Relaxed structures: amorphous SiO2/HfO2 with an oxide layer of 75% Ba and 25% In

Each slab has the added oxide between SiO2 below and HfO2 above. Learned potentials melted, quenched and relaxed it. DFT then relaxed only its middle, for up to 12 steps.

A slab (Ba6Hf24In2O105Si24), relaxed in r2SCAN:
161
Lattice="10.5 0 0 0 10.5 0 0 0 30" pbc="T T F"
O 0.8 4.905 5.481
O 2.121 7.28 5.465
O 0.813 2.128 5.826
O 10.127 7.461 5.836
O 3.674 9.359 5.77
O 4.831 1.484 5.874
O 3.021 3.514 5.942
Si 0.868 6.426 6.048
O 6.137 9.443 6.105
Si 1.425 3.586 6.229
O 0.05 10.174 6.239
Si 4.831 10.38 6.348
Si 3.241 7.932 6.437
Si 4.372 2.923 6.63
O 5.405 4.219 6.615
O 4.287 6.705 6.621
Si 9.913 8.779 6.789
O 6.742 6.724 6.857
Si 0.687 0.964 6.976
O 8.355 8.876 7.019
Si 6.857 8.357 7.101
Si 5.452 5.758 7.228
O 2.126 0.716 7.719
O 1.055 6.288 7.667
O 1.073 3.748 7.805
O 4.603 10.493 7.941
O 2.691 8.242 7.954
O 10.264 1.556 8.2
O 4.023 2.496 8.173
O 0.096 8.623 8.252
Si 3.498 0.993 8.571
Si 1.317 7.613 8.557
O 6.269 8.581 8.587
O 5.309 5.519 8.835
Si 0.381 2.865 8.959
O 9.606 3.612 9.613
Si 7.054 9.503 9.739
O 6.337 0.421 9.792
O 8.681 9.558 9.87
O 3.338 0.554 10.08
O 5.511 3.065 10.135
Si 5.837 4.657 10.144
O 1.506 7.551 10.124
O 7.445 4.783 10.194
O 1.406 2.872 10.252
Ba 4.106 8.512 10.653
Si 6.218 1.737 10.802
Si 8.476 3.669 10.756
O 7.797 2.196 10.91
O 9.535 7.247 10.991
O 6.985 8.541 11.125
O 0.79 5.354 11.182
Si 8.671 8.587 11.231
Si 0.626 6.947 11.387
Si 1.489 3.946 11.501
O 5.257 5.364 11.464
O 3.048 4.074 11.916
O 3.112 6.735 11.949
O 5.62 1.266 12.171
O 8.9 3.997 12.27
Si 3.891 5.441 12.369
Ba 2.944 1.228 12.559
O 0.888 7.909 12.636
O 9.148 9.303 12.603
O 0.794 3.293 12.823
Si 9.957 4.037 13.526
Si 0.113 9.095 13.469
O 0.934 10.434 13.52
Ba 7.863 1.254 13.772
O 10.32 5.55 13.844
O 4.172 5.292 13.956
O 9.438 3.157 14.754
O 3.634 1.133 14.925
O 6.59 5.824 14.942
O 10.239 8.545 14.939
O 6.146 0.058 15.041
O 4.758 7.781 14.972
O 5.827 2.671 15.107
Si 5.007 6.24 15.081
Si 5.146 1.206 15.516
In 10.389 6.58 15.582
Ba 2.952 3.585 15.779
Ba 7.113 8.362 15.884
In 6.567 4.196 16.264
O 1.053 2.155 16.543
O 1.482 5.731 16.507
Ba 1.77 10.242 16.479
O 8.669 0.938 16.569
O 4.668 5.544 16.565
Hf 9.724 2.649 16.845
O 8.978 6.839 16.978
O 4.926 1.293 17.131
O 8.379 4.192 17.16
O 6.023 3.982 18.323
O 10.086 9.439 18.319
Hf 8.537 0.183 18.444
O 3.196 4.193 18.442
O 10.468 4.206 18.387
O 6.765 9.432 18.373
Hf 1.594 5.527 18.456
O 6.743 6.546 18.498
O 3.567 9.717 18.474
Hf 8.742 5.758 18.583
Hf 5.23 0.347 18.826
O 9.613 1.816 18.827
Hf 4.875 5.685 18.759
O 3.04 6.875 18.823
O 0.149 6.713 19.13
O 7.059 1.386 19.269
O 1.569 1.933 20.024
O 4.735 1.895 20.028
Hf 6.567 3.132 20.009
Hf 6.786 8.132 20.029
Hf 10.174 8.445 20.037
Hf 3.379 8.495 20.012
Hf 3.137 3.065 20.12
Hf 10.449 3.089 20.081
O 8.498 7.114 20.209
O 5.027 7.162 20.222
O 8.434 4.141 20.326
O 1.516 4.513 20.521
O 4.939 4.475 20.532
O 1.517 9.194 20.525
O 8.501 9.692 20.477
O 5.101 9.648 20.565
O 3.244 3.222 22.172
O 6.742 3.224 22.174
O 10.243 3.218 22.176
O 3.244 8.47 22.188
O 6.742 8.471 22.188
O 10.243 8.467 22.187
O 3.244 0.496 22.375
O 6.747 0.496 22.378
O 10.244 0.491 22.38
O 3.243 5.748 22.373
O 6.749 5.748 22.378
O 10.246 5.746 22.374
Hf 1.494 4.633 22.658
Hf 4.995 4.636 22.658
Hf 8.496 4.634 22.661
Hf 1.496 9.882 22.671
Hf 4.994 9.883 22.671
Hf 8.493 9.881 22.673
Hf 3.245 1.972 23.757
Hf 6.745 1.972 23.759
Hf 10.245 1.967 23.76
Hf 3.245 7.215 23.767
Hf 6.746 7.217 23.769
Hf 10.246 7.214 23.767
O 1.497 3.262 24.129
O 4.991 3.264 24.129
O 8.491 3.26 24.131
O 1.495 8.509 24.143
O 4.993 8.509 24.143
O 8.49 8.508 24.145
O 1.495 0.824 24.19
O 4.995 0.825 24.188
O 8.495 0.822 24.193
O 1.494 6.068 24.189
O 4.995 6.069 24.187
O 8.5 6.067 24.192

A slab (Ba6Hf24In2O105Si24), relaxed in r2SCAN:
161
Lattice="10.5 0 0 0 10.5 0 0 0 30" pbc="T T F"
O 8.537 1.519 5.478
O 7.627 9.33 5.514
O 7.318 6.586 5.58
O 9.685 7.836 5.71
O 0.241 3.421 5.821
O 8.149 4.062 5.753
O 1.026 5.926 5.984
Si 9.214 2.897 6.137
O 5.529 4.662 6.125
Si 8.112 7.9 6.144
Si 7.677 0.293 6.209
Si 7.079 5.138 6.314
O 2.837 4.144 6.372
O 6.146 0.677 6.642
Si 1.261 4.443 6.622
Si 0.442 7.311 6.563
O 1.574 8.473 6.829
Si 4.309 4.074 7.051
O 4.557 2.524 7.363
O 8.451 0.153 7.626
O 9.367 2.627 7.735
O 7.882 7.853 7.765
O 7.405 5.312 7.906
Si 5.653 1.527 7.961
O 10.353 6.924 8.014
O 3.285 7.091 8.126
O 0.984 4.418 8.242
Si 2.449 8.462 8.212
Si 8.473 1.536 8.495
O 4.376 4.827 8.485
O 7.002 2.208 8.565
O 3.362 9.729 8.56
Si 7.291 6.694 8.754
O 5.745 7.101 8.903
Si 4.351 6.326 9.061
O 5.259 0.652 9.232
O 1.382 8.468 9.474
Si 0.228 7.314 9.595
Si 3.89 0.107 9.843
Si 0.698 4.491 9.784
O 8.981 1.113 9.975
O 9.597 4.352 10.001
O 2.897 1.361 10.128
O 0.996 6.038 10.229
O 7.924 6.584 10.181
O 3.982 6.121 10.629
O 1.485 3.447 10.69
O 9.777 7.974 10.794
O 7.356 9.084 11.248
O 4.134 9.783 11.204
Si 8.173 7.743 11.302
Si 2.62 2.448 11.354
Si 8.585 1.326 11.538
O 3.916 3.496 11.526
Si 9.164 4.216 11.539
O 7.595 4.517 11.764
Si 3.95 5.082 11.893
O 7.07 1.28 11.996
O 9.352 2.697 11.956
Ba 1.404 9.579 12.106
In 5.921 10.095 12.381
O 9.507 0.311 12.513
O 10.139 5.153 12.48
O 2.19 1.619 12.633
O 2.572 5.359 12.701
O 7.688 6.951 12.671
O 5.318 5.473 12.779
Si 6.968 5.479 12.892
Si 1.062 5.713 13.254
O 1.035 7.276 13.571
Si 9.445 0.689 14.101
O 5.298 10.056 14.292
O 7.408 4.991 14.377
O 9.123 2.185 14.53
O 0.86 4.78 14.595
In 9.304 4.209 14.834
O 8.398 10.149 14.891
O 0.264 10.438 14.868
Ba 3.14 9.929 15.522
Ba 5.678 6.513 15.992
Si 9.596 9.93 16.07
Ba 6.503 1.177 16.267
Ba 1.88 2.955 16.347
Ba 1.307 6.691 16.415
O 3.938 4.712 16.656
O 9.727 8.474 16.682
O 3.831 1.343 16.844
O 9.677 4.656 16.758
O 9.44 0.787 16.903
O 3.67 7.872 16.851
O 5.41 2.789 18.541
O 8.088 2.858 18.498
O 5.365 6.43 18.531
O 8.055 6.388 18.467
O 2.75 9.896 18.536
O 7.947 9.863 18.509
O 0.129 2.75 18.582
Hf 4.219 4.601 18.58
O 0.062 6.513 18.624
O 5.261 9.899 18.563
Hf 9.266 4.617 18.71
Hf 3.967 8.172 18.833
O 10.497 9.861 18.812
Hf 3.97 1.127 18.872
Hf 9.247 1.099 18.913
O 2.819 3.141 18.914
Hf 9.199 8.172 18.87
O 2.777 5.983 19.011
Hf 6.697 2.879 20.106
Hf 6.692 6.369 20.095
Hf 6.618 9.869 20.107
Hf 1.295 2.745 20.184
Hf 1.277 6.5 20.205
Hf 1.432 9.874 20.153
O 7.852 4.633 20.289
O 2.516 8.142 20.307
O 7.788 8.122 20.35
O 2.521 1.106 20.358
O 7.776 1.111 20.353
O 0.264 4.617 20.496
O 5.272 4.624 20.53
O 5.263 8.127 20.55
O 5.258 1.123 20.57
O 0.001 1.156 20.631
O 10.473 8.109 20.626
O 1.181 2.869 22.275
O 6.428 2.874 22.254
O 1.179 6.373 22.277
O 6.426 6.378 22.256
O 1.18 9.876 22.276
O 6.426 9.884 22.252
O 3.899 2.876 22.458
O 9.153 2.87 22.462
O 3.897 6.377 22.454
O 9.154 6.374 22.465
O 3.897 9.877 22.456
O 9.153 9.873 22.46
Hf 5.016 1.127 22.737
Hf 5.015 4.627 22.738
Hf 5.014 8.129 22.735
Hf 10.271 1.122 22.757
Hf 10.268 4.622 22.759
Hf 10.269 8.125 22.759
Hf 7.676 2.872 23.843
Hf 7.676 6.375 23.844
Hf 7.676 9.876 23.841
Hf 2.435 2.873 23.857
Hf 2.435 6.375 23.857
Hf 2.435 9.875 23.857
O 1.14 1.126 24.234
O 6.384 1.131 24.213
O 1.138 4.624 24.233
O 6.383 4.629 24.211
O 1.139 8.126 24.234
O 6.384 8.134 24.206
O 3.584 1.124 24.274
O 8.826 1.121 24.276
O 3.582 4.626 24.272
O 8.822 4.622 24.275
O 3.584 8.125 24.273
O 8.824 8.125 24.277

A slab (Ba6Hf24In2O105Si24), relaxed in r2SCAN:
161
Lattice="10.5 0 0 0 10.5 0 0 0 29" pbc="T T F"
O 0.289 7.352 5.083
O 8.168 8.371 5.082
O 7.539 0.433 5.242
O 5.524 9.154 5.213
O 8.546 5.795 5.291
O 2.95 8.216 5.288
O 7.878 3.098 5.617
Si 9.219 7.242 5.616
Si 7.068 9.426 5.684
O 3.415 0.221 5.944
Si 4.06 9.236 5.943
O 9.895 1.526 6.011
O 10.325 4.081 5.988
Si 1.636 7.568 6.01
Si 8.265 1.59 6.119
O 1.94 2.366 6.137
Si 8.732 4.411 6.11
Si 0.412 2.685 6.553
O 2.099 6.208 6.783
Si 2.875 1.327 6.988
O 9.375 7.399 7.234
O 1.203 8.597 7.2
O 7.112 9.356 7.316
O 4.313 8.902 7.494
O 4.19 2.051 7.634
O 7.849 1.303 7.698
O 8.316 4.594 7.654
O 9.588 9.929 7.947
O 6.418 6.763 8.042
Si 10.303 8.498 7.997
O 1.874 0.763 8.178
O 0.317 2.795 8.182
O 5.764 4.244 8.183
O 3.12 4.274 8.208
Si 2.657 5.803 8.257
Si 8.041 10.284 8.283
Si 5.118 7.747 8.379
Si 4.426 3.384 8.536
Si 7.003 5.235 8.469
O 3.954 6.67 8.713
Si 0.929 1.671 9.19
O 1.55 5.987 9.395
O 10.442 8.044 9.549
O 5.41 8.579 9.763
O 7.67 9.969 9.818
O 1.93 2.634 10.048
O 10.464 0.853 10.113
O 4.609 2.994 10.098
O 7.332 5.28 10.072
Si 0.866 7.011 10.436
Si 6.253 9.726 10.562
O 5.532 0.654 10.675
Si 5.517 2.203 11.163
O 6.991 2.901 11.205
O 10.349 6.123 11.341
O 1.818 7.87 11.367
Si 7.124 4.513 11.516
Si 1.767 3.014 11.581
O 0.215 3.481 11.959
O 2.744 4.205 12.002
Ba 4.192 7.196 11.962
O 6.352 9.097 12.026
Ba 10.489 9.817 11.983
O 1.978 1.574 12.332
O 5.771 5.016 12.25
Si 10.086 4.918 12.352
O 8.465 4.735 12.464
O 4.927 2.253 12.689
In 4.198 4.155 13.436
O 8.608 8.585 13.391
Si 7.015 8.721 13.517
Si 2.236 1.154 13.883
O 0.19 5.225 13.873
O 3.473 0.145 14.04
O 6.238 7.394 14
O 2.979 5.869 14.149
In 5.403 0.937 14.321
O 0.821 0.584 14.425
O 2.517 2.603 14.643
O 6.656 9.915 14.552
O 7.176 2.25 14.785
Si 1.494 5.808 14.815
Ba 9.758 2.634 15.067
O 0.983 7.211 15.37
O 4.843 4.197 15.523
Ba 8.873 7.076 15.453
O 1.567 4.697 16.092
Ba 4.726 7.191 16.068
O 4.815 1.755 16.261
Hf 6.493 3.185 16.317
Hf 3.265 3.141 16.427
O 8.114 4.447 16.427
Ba 1.311 9.638 16.587
O 3.833 9.509 16.787
O 9.434 8.907 17.538
O 9.678 1.364 17.703
O 2.788 1.574 17.714
O 6.826 1.595 17.762
O 2.724 6.944 17.815
O 6.743 6.873 17.795
Hf 4.766 0.21 17.878
O 6.451 9.542 17.903
O 9.922 6.181 17.996
Hf 1.407 5.479 18.129
O 3.156 4.143 18.203
Hf 8.25 10.395 18.222
O 6.181 4.124 18.287
Hf 7.944 5.327 18.31
O 0.877 3.707 19.051
O 1.15 8.916 19.262
Hf 9.97 2.348 19.428
Hf 2.699 2.565 19.447
Hf 9.916 7.884 19.352
Hf 6.339 8.003 19.443
O 4.476 9.316 19.448
Hf 6.625 2.621 19.494
O 8.424 3.722 19.476
Hf 2.949 7.965 19.521
O 4.688 1.699 19.704
O 8.236 9.08 19.761
O 8.179 1.207 19.942
O 1.249 6.44 19.945
O 1.18 1.337 19.994
O 8.115 6.553 19.962
O 4.722 6.772 19.963
O 2.937 2.498 21.594
O 6.433 2.495 21.593
O 9.936 2.493 21.593
O 2.929 7.746 21.589
O 6.436 7.744 21.591
O 9.938 7.743 21.591
O 2.935 5.22 21.784
O 6.436 5.218 21.784
O 9.936 5.215 21.78
O 2.936 10.472 21.785
O 6.435 10.468 21.783
O 9.936 10.468 21.782
Hf 1.187 1.088 22.076
Hf 4.686 1.089 22.077
Hf 8.186 1.086 22.075
Hf 1.185 6.338 22.073
Hf 4.685 6.336 22.072
Hf 8.187 6.335 22.073
Hf 2.935 3.752 23.177
Hf 6.435 3.75 23.176
Hf 9.936 3.751 23.175
Hf 2.934 9 23.173
Hf 6.435 9.001 23.172
Hf 9.936 9 23.174
O 1.186 2.46 23.548
O 4.686 2.461 23.549
O 8.185 2.459 23.545
O 1.185 7.709 23.547
O 4.681 7.711 23.54
O 8.187 7.709 23.543
O 1.183 4.902 23.602
O 4.685 4.902 23.602
O 8.187 4.901 23.603
O 1.184 10.151 23.603
O 4.686 10.151 23.602
O 8.185 10.15 23.602

A slab (Ba6Hf24In2O105Si24), relaxed in r2SCAN:
161
Lattice="10.5 0 0 0 10.5 0 0 0 30" pbc="T T F"
O 8.62 4.161 5.492
O 0.747 5.16 5.65
O 5.714 4.137 5.684
O 2.702 7.331 5.777
O 5.277 7.773 5.964
O 3.892 2.138 6.112
O 7.341 6.293 6.101
Si 7.195 4.681 6.162
Si 10.064 4.243 6.311
O 3.81 9.864 6.289
O 3.202 4.806 6.4
Si 2.022 5.938 6.367
Si 4.367 3.67 6.535
Si 3.845 8.242 6.532
O 0.061 2.708 6.661
O 7.486 8.92 6.75
Si 6.628 7.547 6.818
O 9.301 0.423 6.93
Si 3.911 0.792 7.07
Si 8.727 9.537 7.581
O 7.202 4.192 7.7
O 1.394 6.51 7.749
O 9.757 8.275 7.663
Si 9.943 1.676 7.785
O 9.688 4.899 7.763
O 2.667 0.768 8.081
O 5.21 1.019 8.066
O 4.679 3.568 8.124
O 3.847 7.892 8.136
O 6.277 7.185 8.384
Si 0.535 7.675 8.47
Si 8.517 4.153 8.62
O 8.979 2.593 8.736
O 1.433 8.998 8.714
O 0.371 0.977 8.916
O 8.257 10.079 9.032
Si 1.675 0.043 9.117
Si 5.148 2.332 9.053
Si 4.896 7.31 9.242
O 8.318 5.023 9.924
O 10.495 7.061 9.852
O 6.499 2.626 9.954
O 4.556 6.01 10.106
O 4.034 2.036 10.206
O 4.836 8.534 10.339
O 2.214 0.159 10.626
Si 8.172 10.135 10.653
O 8.39 1.157 11.15
O 0.224 4.34 11.163
O 9.223 9.005 11.233
Si 3.379 1.06 11.305
Si 9.23 4.754 11.264
Si 9.946 7.564 11.288
O 6.772 9.759 11.313
Si 7.287 2.345 11.425
Ba 2.42 5.377 11.549
Si 5.321 9.184 11.74
O 8.19 3.672 11.937
O 9.03 6.327 11.883
O 4.349 0.005 12.079
O 0.821 7.677 12.121
Ba 6.308 5.773 12.22
O 2.686 2.148 12.324
O 6.239 2.147 12.585
O 5.467 8.197 12.987
O 0.15 1.309 13.096
Si 1.442 2.307 13.366
Si 1.214 7.752 13.72
O 1.335 3.837 13.833
O 2.641 7.076 13.819
O 1.06 9.339 14.13
Si 0.544 0.331 14.392
O 0.057 6.987 14.524
O 5.706 4.926 14.615
O 1.897 1.281 14.654
O 8.307 5.372 14.66
Ba 5.463 1.408 14.787
In 10.316 4.995 15.079
O 9.889 0.359 15.519
Si 7.05 4.776 15.51
Ba 4.499 7.076 15.511
O 7.329 3.184 15.892
O 10.264 3.155 16.023
Ba 8.825 7.864 16.311
Hf 8.824 1.92 16.408
Ba 2.404 3.042 16.455
O 7.259 0.451 16.631
O 6.926 5.793 16.814
O 3.376 5.377 16.897
O 3.865 0.927 16.956
O 10.427 5.922 17.028
O 9.138 1.688 18.37
Hf 7.17 10.459 18.531
Hf 3.361 0.213 18.633
O 1.644 1.492 18.617
O 7.114 8.302 18.563
O 9.084 9.593 18.6
O 5.264 4.017 18.702
O 1.758 4.065 18.697
O 1.668 9.44 18.651
Hf 3.573 5.284 18.784
O 5.227 9.902 18.82
O 8.791 4.487 18.865
Hf 0.184 5.41 18.871
In 6.853 5.522 18.892
O 4.866 6.768 19.069
Hf 0.089 0.312 19.158
O 2.063 6.485 19.441
O 6.95 1.678 19.743
O 10.194 7.109 19.803
O 3.691 1.619 20.082
Hf 5.497 8.302 20.134
Hf 8.755 2.953 20.168
Hf 1.647 8.194 20.249
Hf 8.575 8.204 20.198
Hf 1.793 2.805 20.257
Hf 5.343 2.825 20.278
O 7.127 6.846 20.539
O 10.47 1.684 20.584
O 3.499 9.08 20.606
O 3.505 4.127 20.706
O 0.086 4.172 20.685
O 0.034 9.47 20.749
O 7.03 4.048 20.754
O 7.102 9.595 20.751
O 1.783 2.997 22.357
O 5.281 3.002 22.355
O 8.79 2.997 22.357
O 1.786 8.246 22.365
O 8.794 8.245 22.366
O 5.285 8.251 22.363
O 1.782 0.274 22.56
O 5.283 0.276 22.555
O 8.786 0.272 22.559
O 1.784 5.525 22.558
O 5.286 5.529 22.55
O 8.786 5.525 22.555
Hf 0.035 4.412 22.843
Hf 3.535 4.414 22.839
Hf 7.035 4.415 22.838
Hf 3.532 9.662 22.847
Hf 7.033 9.663 22.847
Hf 0.035 9.66 22.851
Hf 8.784 1.749 23.943
Hf 1.782 1.751 23.945
Hf 5.282 1.752 23.939
Hf 1.786 6.997 23.949
Hf 5.287 6.998 23.945
Hf 8.788 6.996 23.948
O 0.033 3.045 24.319
O 3.532 3.047 24.314
O 7.031 3.046 24.309
O 0.038 8.293 24.328
O 3.534 8.294 24.321
O 7.037 8.294 24.319
O 0.032 0.604 24.373
O 3.533 0.606 24.369
O 7.031 0.605 24.367
O 0.034 5.85 24.371
O 3.539 5.852 24.367
O 7.035 5.852 24.366

A slab (Ba6Hf24In2O105Si24), relaxed in r2SCAN:
161
Lattice="10.5 0 0 0 10.5 0 0 0 29" pbc="T T F"
O 6.755 5.609 5.036
O 3.919 6.022 5.026
O 9.316 6.219 5.043
O 10.026 8.776 5.043
O 8.464 3.611 5.21
O 1.366 6.71 5.209
O 8.96 0.891 5.425
Si 8.218 5.173 5.609
Si 10.4 7.28 5.61
O 2.693 2.35 5.723
Si 5.292 5.45 5.71
O 5.055 3.831 5.777
O 0.951 0.298 5.89
Si 9.948 10.167 5.893
Si 8.991 2.382 6.129
Si 2.692 6.386 6.061
O 4.995 1.237 6.418
Si 4.161 2.634 6.395
O 0.071 2.704 6.402
Si 1.38 1.749 6.488
O 3.12 7.67 6.954
O 5.299 9.043 7.029
O 5.401 6.365 7.077
O 2.547 5.173 7.154
O 8.339 5.241 7.228
O 10.437 7.407 7.241
O 9.418 9.768 7.391
Si 5.199 0.071 7.544
O 8.08 2.36 7.483
Si 4.609 7.704 7.612
O 3.86 3.095 7.917
O 1.715 1.569 8.052
Si 9.597 8.398 8.241
O 6.625 0.3 8.251
O 3.906 0.121 8.522
Si 3.162 4.442 8.481
O 8.208 7.57 8.51
Si 8.342 5.941 8.669
Si 7.775 1.405 8.757
Si 2.357 0.383 8.926
O 1.588 9.465 9.111
O 4.519 7.893 9.163
O 1.851 4.051 9.306
O 4.292 5.126 9.447
O 6.925 5.602 9.444
O 9.126 0.817 9.527
O 9.575 5.537 9.549
O 10.235 8.027 9.762
O 7.487 2.372 10.074
Si 5.594 5.586 10.355
O 2.366 0.628 10.55
O 10.226 3.121 10.665
Si 10.144 6.576 10.697
Si 4.661 8.363 10.718
Si 9.048 1.998 10.809
Si 1.157 4.003 10.791
Si 1.798 9.521 10.81
O 5.54 9.641 11.014
Ba 4.586 1.82 11.066
O 0.895 5.623 11.165
O 5.311 6.934 11.241
O 3.105 8.593 11.23
O 5.82 4.45 11.504
Ba 8.196 9.292 11.466
O 2.194 3.387 11.808
O 9.211 6.928 11.921
O 0.76 9.451 11.978
O 8.902 1.31 12.217
Si 5.994 4.279 13.113
O 5.709 2.64 13.224
O 3.645 1.136 13.627
O 7.556 8.763 13.837
O 7.41 4.461 13.873
O 4.889 5.079 13.994
Ba 2.406 9.471 14.093
Si 5.002 1.587 14.326
Ba 2.383 3.815 14.291
O 6.046 0.336 14.45
Ba 9.013 6.604 14.497
O 4.923 8.383 14.684
Si 6.335 9.241 14.749
Ba 9.269 0.83 15.035
O 0.752 5.738 15.43
O 4.855 2.503 15.646
In 4.7 6.556 15.613
O 1.056 2.138 15.727
In 6.46 3.841 15.744
O 0.566 9.357 15.83
O 6.616 5.852 16.292
O 6.9 9.193 16.273
O 3.292 5.332 16.413
O 7.584 2.365 16.604
Hf 1.49 5.87 17.178
O 2.446 7.734 17.543
Hf 1.244 2.029 17.603
O 2.365 0.307 17.724
O 10.246 0.641 17.742
Hf 1.015 9.204 17.689
O 10.423 7.331 17.755
O 5.067 7.474 17.813
O 5.12 0.467 17.899
O 0.532 4.036 17.898
O 5.674 3.979 18.085
Hf 6.246 9.226 18.125
Hf 6.546 1.993 18.274
Hf 6.507 5.962 18.321
O 7.531 0.15 18.745
O 8.347 5.378 18.786
O 7.494 7.762 18.848
O 2.886 2.481 18.907
O 2.824 5.619 19.177
Hf 3.688 0.455 19.331
O 8.197 2.513 19.346
Hf 3.612 7.542 19.337
Hf 4.049 4.027 19.423
Hf 9.68 3.989 19.405
Hf 9.363 7.288 19.39
Hf 9.282 0.671 19.472
O 2.557 9.225 19.649
O 10.168 9.228 19.69
O 0.175 2.186 19.89
O 5.225 2.183 19.94
O 5.299 5.789 19.935
O 5.094 9.21 19.866
O 0.05 5.743 20.004
O 9.305 0.484 21.549
O 4.055 0.479 21.552
O 4.059 3.979 21.552
O 9.308 3.985 21.551
O 4.061 7.485 21.555
O 9.312 7.477 21.552
O 1.33 0.478 21.745
O 6.58 0.48 21.748
O 1.334 3.979 21.747
O 6.584 3.981 21.746
O 1.339 7.478 21.746
O 6.586 7.478 21.748
Hf 0.216 2.229 22.033
Hf 5.465 2.23 22.035
Hf 0.218 5.73 22.036
Hf 5.47 5.729 22.036
Hf 0.219 9.227 22.032
Hf 5.467 9.228 22.037
Hf 2.801 0.478 23.134
Hf 8.05 0.48 23.134
Hf 2.801 3.977 23.136
Hf 8.053 3.98 23.135
Hf 2.805 7.478 23.137
Hf 8.055 7.478 23.136
O 4.093 2.229 23.504
O 9.343 2.232 23.502
O 4.096 5.727 23.505
O 9.347 5.729 23.508
O 4.096 9.23 23.509
O 9.345 9.231 23.5
O 1.652 2.227 23.562
O 6.903 2.231 23.563
O 1.655 5.729 23.566
O 6.906 5.729 23.565
O 1.654 9.227 23.561
O 6.905 9.228 23.562

A slab (Ba6Hf24In2O105Si24), relaxed in r2SCAN:
161
Lattice="10.5 0 0 0 10.5 0 0 0 30" pbc="T T F"
O 10.09 9.16 5.495
O 9.346 1.275 5.579
O 10.116 6.56 5.564
O 9.196 4.045 5.711
O 2.081 8.043 5.804
Si 0.441 7.893 6.076
O 7.469 5.895 6.245
Si 9.2 10.285 6.271
Si 9.087 5.543 6.356
O 4.703 9.292 6.395
O 7.614 9.796 6.367
Si 9.341 2.633 6.5
O 5.853 1.203 6.561
O 4.55 5.86 6.552
Si 3.198 8.731 6.877
Si 6.062 10.117 6.906
O 5.995 3.833 7.022
Si 6.083 5.442 7.018
O 0.166 2.857 7.402
Si 6.465 2.39 7.504
O 8.076 2.392 7.48
O 2.293 9.936 7.471
O 0.282 7.858 7.718
O 10.027 10.475 7.676
O 1.754 5.787 7.819
Si 3.392 6.002 7.753
O 9.614 5.577 7.933
O 3.493 7.612 8.029
Si 1.002 10.329 8.37
O 6.267 6.156 8.461
Si 0.398 6.431 8.528
O 6.15 9.936 8.523
O 3.85 4.76 8.723
Si 0.568 2.601 8.944
O 1.461 1.271 8.952
O 6.029 2.026 9.022
Si 6.446 0.559 9.64
O 1.508 3.774 9.574
O 1.171 9.546 9.809
O 9.833 2.492 9.952
Si 2.817 4.612 10.001
O 8.024 0.558 10.058
Si 6.126 6.121 10.086
O 0.12 6.404 10.134
O 2.619 6.233 10.299
O 5.675 4.625 10.519
O 5.015 7.236 10.487
O 5.621 0.124 10.919
Si 8.691 1.833 10.899
O 7.551 2.955 11.026
O 7.356 6.523 11.086
Si 3.571 7.205 11.181
Si 2.003 9.939 11.199
O 3.101 0.717 11.371
O 3.01 8.67 11.42
O 3.277 4.071 11.46
Si 6.201 3.564 11.638
Si 0.068 6.119 11.804
Si 4.651 0.819 12.037
O 5.18 2.404 12.096
O 9.231 5.23 12.193
O 9.231 1.311 12.28
Ba 8.889 9.223 12.321
O 1.22 5.106 12.387
O 0.961 10.139 12.367
Si 7.74 5.805 12.554
O 3.597 6.477 12.656
O 0.097 7.452 12.655
Si 2.815 5.011 12.762
O 6.683 4.557 12.865
Ba 1.076 2.13 13.032
O 4.902 0.105 13.42
O 7.664 6.779 13.812
O 3.129 4.383 14.158
Ba 2.944 9.13 14.474
O 2.565 1.093 14.842
O 9.85 1.648 15.197
Ba 5.789 6.054 15.557
Ba 6.096 0.619 15.745
In 2.98 2.882 15.814
Ba 10.244 6.339 15.835
In 10.118 10.293 16.02
O 0.888 3.672 16.138
O 0.966 8.752 16.129
O 8.657 3.804 16.228
O 4.776 8.703 16.168
O 8.225 9.49 16.212
Si 9.962 2.859 16.25
O 4.81 3.664 16.36
O 10.012 2.326 17.819
O 6.563 7.591 17.922
O 2.925 2.374 17.994
O 2.888 7.57 17.988
O 9.861 7.605 17.963
O 6.533 2.381 18.057
O 2.907 4.868 18.14
O 6.509 4.948 18.055
Hf 4.66 8.793 18.146
O 2.949 10.104 18.088
O 6.369 10.165 18.116
O 10.054 10.178 18.127
O 10.015 4.902 18.204
Hf 1.28 8.796 18.331
Hf 8.124 8.873 18.266
Hf 4.77 3.601 18.354
Hf 8.142 3.681 18.372
Hf 1.268 3.668 18.48
Hf 2.995 0.925 19.6
Hf 6.456 0.992 19.632
Hf 2.973 6.266 19.599
Hf 6.473 6.312 19.608
Hf 9.988 0.987 19.654
Hf 9.908 6.32 19.654
O 4.729 7.374 19.697
O 1.182 2.144 19.838
O 4.708 2.116 19.803
O 8.322 2.182 19.78
O 1.17 7.389 19.817
O 8.195 7.446 19.867
O 4.747 4.874 20.042
O 8.196 4.894 20.048
O 8.224 10.14 19.999
O 1.235 4.892 20.122
O 1.225 10.099 20.055
O 4.685 10.12 20.064
O 2.968 0.769 21.74
O 6.48 0.764 21.745
O 9.98 0.768 21.742
O 2.963 6.017 21.738
O 6.479 6.013 21.739
O 9.967 6.019 21.741
O 2.969 3.493 21.931
O 6.471 3.487 21.929
O 9.969 3.492 21.933
O 2.974 8.743 21.927
O 6.476 8.74 21.932
O 9.975 8.742 21.938
Hf 1.218 4.611 22.221
Hf 4.72 4.606 22.219
Hf 8.22 4.61 22.223
Hf 1.224 9.863 22.224
Hf 4.725 9.859 22.224
Hf 8.227 9.859 22.227
Hf 2.969 2.026 23.323
Hf 6.473 2.026 23.324
Hf 9.972 2.026 23.324
Hf 2.971 7.276 23.318
Hf 6.474 7.273 23.321
Hf 9.973 7.273 23.325
O 1.225 0.735 23.698
O 4.722 0.734 23.691
O 8.228 0.735 23.695
O 4.721 3.175 23.749
O 1.218 5.985 23.693
O 4.721 5.984 23.683
O 8.222 5.984 23.697
O 4.722 8.424 23.749
O 1.219 3.177 23.751
O 8.218 3.177 23.753
O 1.227 8.426 23.751
O 8.222 8.425 23.754
